Relaxed structures from a DFT study of the etch step (*Si)2(*SiBr)SiBr + HBr(g) → (*Si)2SiBr2 + *SiHBr (HBr breaking the Si-Si dimer bond) on Si(100)-(2×1), with one Br on each dimer atom

They can include metastable forms and reference structures, such as a clean host or a free molecule. Learned potentials proposed many of the starting structures, and made any amorphous part.

A slab (Br9H17Si56), relaxed in r2SCAN+rVV10 with the first 32 atoms held:
82
Lattice="10.8715 0 0 0 10.8715 0 0 0 27.5" pbc="T T F"
H 0.806 0.806 6.004
H 6.24 0.804 6
H 1.912 1.912 6.004
H 7.349 1.914 6
H 3.524 3.524 6.004
H 8.958 3.522 6
H 4.63 4.63 6.004
H 10.067 4.632 6
H 0.804 6.24 6
H 6.242 6.242 6.004
H 1.914 7.349 6
H 7.348 7.348 6.004
H 3.522 8.958 6
H 8.959 8.959 6.004
H 4.632 10.067 6
H 10.066 10.066 6.004
Si 0 0 6.927
Si 5.436 0 6.927
Si 2.718 2.718 6.927
Si 8.154 2.718 6.927
Si 0 5.436 6.927
Si 5.436 5.436 6.927
Si 2.718 8.154 6.927
Si 8.154 8.154 6.927
Si 4.077 1.359 8.286
Si 9.513 1.359 8.286
Si 1.359 4.077 8.286
Si 6.795 4.077 8.286
Si 4.077 6.795 8.286
Si 9.513 6.795 8.286
Si 1.359 9.513 8.286
Si 6.795 9.513 8.286
Si 8.132 0.021 9.642
Si 5.458 2.696 9.642
Si 10.85 2.74 9.642
Si 8.175 5.414 9.643
Si 2.696 5.457 9.642
Si 0.021 8.131 9.643
Si 5.414 8.175 9.642
Si 2.74 10.85 9.643
Si 1.358 1.359 10.921
Si 4.076 4.076 10.921
Si 6.795 6.796 10.921
Si 9.512 9.512 10.922
Si 6.795 1.358 11.077
Si 9.513 4.077 11.077
Si 1.359 6.794 11.077
Si 4.077 9.512 11.077
Si 0 -0.001 12.243
Si 2.717 2.718 12.242
Si 5.436 5.436 12.241
Si 8.153 8.154 12.244
Si 8.155 2.717 12.474
Si 0 5.436 12.475
Si 2.717 8.154 12.474
Si 5.436 10.87 12.474
Si 9.578 1.293 13.726
Si 4.009 1.422 13.722
Si 1.423 4.01 13.724
Si 6.731 4.143 13.721
Si 4.143 6.73 13.722
Si 9.447 6.861 13.725
Si 6.86 9.447 13.726
Si 1.292 9.578 13.725
Si 2.213 0.503 14.935
Si 0.505 2.212 14.936
Si 4.931 3.222 14.926
Si 3.223 4.93 14.927
Si 7.649 5.94 14.933
Si 5.941 7.648 14.934
Si 10.366 8.658 14.936
Si 8.657 10.367 14.937
Br 8.136 0.011 17.032
Br 5.441 2.714 17.032
Br 10.861 2.731 17.033
Br 2.716 5.441 17.033
Br 8.15 5.424 17.034
Br 0.012 8.135 17.031
Br 5.43 8.146 17.036
Br 2.737 10.855 17.028
H 5.187 5.21 18.684
Br 5.443 5.431 20.067

A slab (Br9H17Si56), relaxed in r2SCAN+rVV10 with the first 32 atoms held:
82
Lattice="10.8715 0 0 0 10.8715 0 0 0 27.5" pbc="T T F"
H 0.806 0.806 6.004
H 6.24 0.804 6
H 1.912 1.912 6.004
H 7.349 1.914 6
H 3.524 3.524 6.004
H 8.958 3.522 6
H 4.63 4.63 6.004
H 10.067 4.632 6
H 0.804 6.24 6
H 6.242 6.242 6.004
H 1.914 7.349 6
H 7.348 7.348 6.004
H 3.522 8.958 6
H 8.959 8.959 6.004
H 4.632 10.067 6
H 10.066 10.066 6.004
Si 0 0 6.927
Si 5.436 0 6.927
Si 2.718 2.718 6.927
Si 8.154 2.718 6.927
Si 0 5.436 6.927
Si 5.436 5.436 6.927
Si 2.718 8.154 6.927
Si 8.154 8.154 6.927
Si 4.077 1.359 8.286
Si 9.513 1.359 8.286
Si 1.359 4.077 8.286
Si 6.795 4.077 8.286
Si 4.077 6.795 8.286
Si 9.513 6.795 8.286
Si 1.359 9.513 8.286
Si 6.795 9.513 8.286
Si 8.132 0.022 9.642
Si 5.458 2.696 9.642
Si 10.85 2.739 9.642
Si 8.176 5.414 9.643
Si 2.696 5.457 9.642
Si 0.022 8.131 9.643
Si 5.414 8.175 9.642
Si 2.74 10.85 9.642
Si 1.359 1.359 10.921
Si 4.076 4.076 10.921
Si 6.795 6.795 10.921
Si 9.513 9.512 10.922
Si 6.795 1.358 11.077
Si 9.513 4.077 11.077
Si 1.359 6.794 11.078
Si 4.077 9.512 11.077
Si 0 0 12.243
Si 2.717 2.718 12.243
Si 5.436 5.436 12.241
Si 8.153 8.154 12.243
Si 5.435 -0.001 12.475
Si 8.155 2.717 12.474
Si 0.001 5.435 12.475
Si 2.717 8.154 12.474
Si 9.579 1.293 13.726
Si 4.01 1.423 13.723
Si 1.424 4.01 13.725
Si 6.728 4.14 13.722
Si 4.14 6.727 13.723
Si 9.448 6.861 13.723
Si 6.861 9.448 13.725
Si 1.293 9.579 13.725
Si 2.213 0.504 14.934
Si 0.505 2.212 14.936
Si 4.931 3.22 14.932
Si 3.223 4.929 14.933
Si 7.649 5.939 14.929
Si 5.941 7.646 14.928
Si 10.366 8.658 14.936
Si 8.658 10.367 14.937
Br 8.138 0.011 17.032
Br 5.445 2.719 17.033
Br 10.86 2.733 17.031
Br 2.721 5.441 17.035
Br 8.158 5.428 17.033
Br 0.013 8.135 17.03
Br 5.431 8.158 17.034
Br 2.737 10.856 17.029
H 5.625 5.747 18.649
Br 5.443 5.406 20.019

A slab (Br9H17Si56), relaxed in r2SCAN+rVV10 with the first 32 atoms held:
82
Lattice="10.8715 0 0 0 10.8715 0 0 0 27.5" pbc="T T F"
H 0.806 0.806 6.004
H 6.24 0.804 6
H 1.912 1.912 6.004
H 7.35 1.914 6
H 3.524 3.524 6.004
H 8.958 3.522 6
H 4.63 4.63 6.004
H 10.067 4.632 6
H 0.804 6.24 6
H 6.242 6.242 6.004
H 7.348 7.348 6.004
H 1.914 7.35 6
H 3.522 8.958 6
H 8.959 8.959 6.004
H 4.632 10.067 6
H 10.066 10.066 6.004
Si 0 0 6.927
Si 5.436 0 6.927
Si 2.718 2.718 6.927
Si 8.154 2.718 6.927
Si 0 5.436 6.927
Si 5.436 5.436 6.927
Si 2.718 8.154 6.927
Si 8.154 8.154 6.927
Si 4.077 1.359 8.286
Si 9.513 1.359 8.286
Si 1.359 4.077 8.286
Si 6.795 4.077 8.286
Si 4.077 6.795 8.286
Si 9.513 6.795 8.286
Si 1.359 9.513 8.286
Si 6.795 9.513 8.286
Si 8.135 0.018 9.638
Si 5.451 2.696 9.643
Si 10.868 2.74 9.643
Si 8.171 5.421 9.629
Si 0.026 8.127 9.647
Si 5.41 8.168 9.642
Si 2.728 10.863 9.647
Si 2.696 5.458 9.653
Si 4.075 4.073 10.937
Si 6.791 6.784 10.923
Si 9.519 9.515 10.919
Si 1.38 1.388 10.96
Si 9.537 4.107 11.04
Si 6.789 1.351 11.063
Si 1.364 6.797 11.097
Si 4.033 9.481 11.057
Si 8.155 8.146 12.229
Si 0.016 10.869 12.24
Si 2.734 2.758 12.324
Si 5.447 5.411 12.256
Si 8.202 2.728 12.392
Si 5.4 10.829 12.411
Si 10.858 5.456 12.492
Si 2.703 8.144 12.526
Si 4.019 1.343 13.717
Si 9.579 1.318 13.662
Si 6.841 4.139 13.664
Si 6.805 9.42 13.658
Si 1.38 4.042 13.796
Si 4.169 6.688 13.752
Si 9.455 6.914 13.756
Si 1.244 9.579 13.783
Si 8.529 10.452 14.818
Si 5.24 2.968 14.871
H 4.165 4.039 14.855
Si 7.685 5.942 14.931
Si 5.956 7.627 14.946
Si 2.199 0.507 14.964
Si 0.463 2.198 14.96
Si 10.226 8.791 14.995
Si 2.788 5.366 15.165
Br 1.817 7.231 15.979
Br 7.777 0.12 16.827
Br 10.657 2.548 17.045
Br 5.768 2.726 16.988
Br 8.287 5.439 17.008
Br 2.768 0.026 17.058
Br 5.428 8.047 17.062
Br 2.912 4.435 17.205
Br 10.242 8.7 17.246
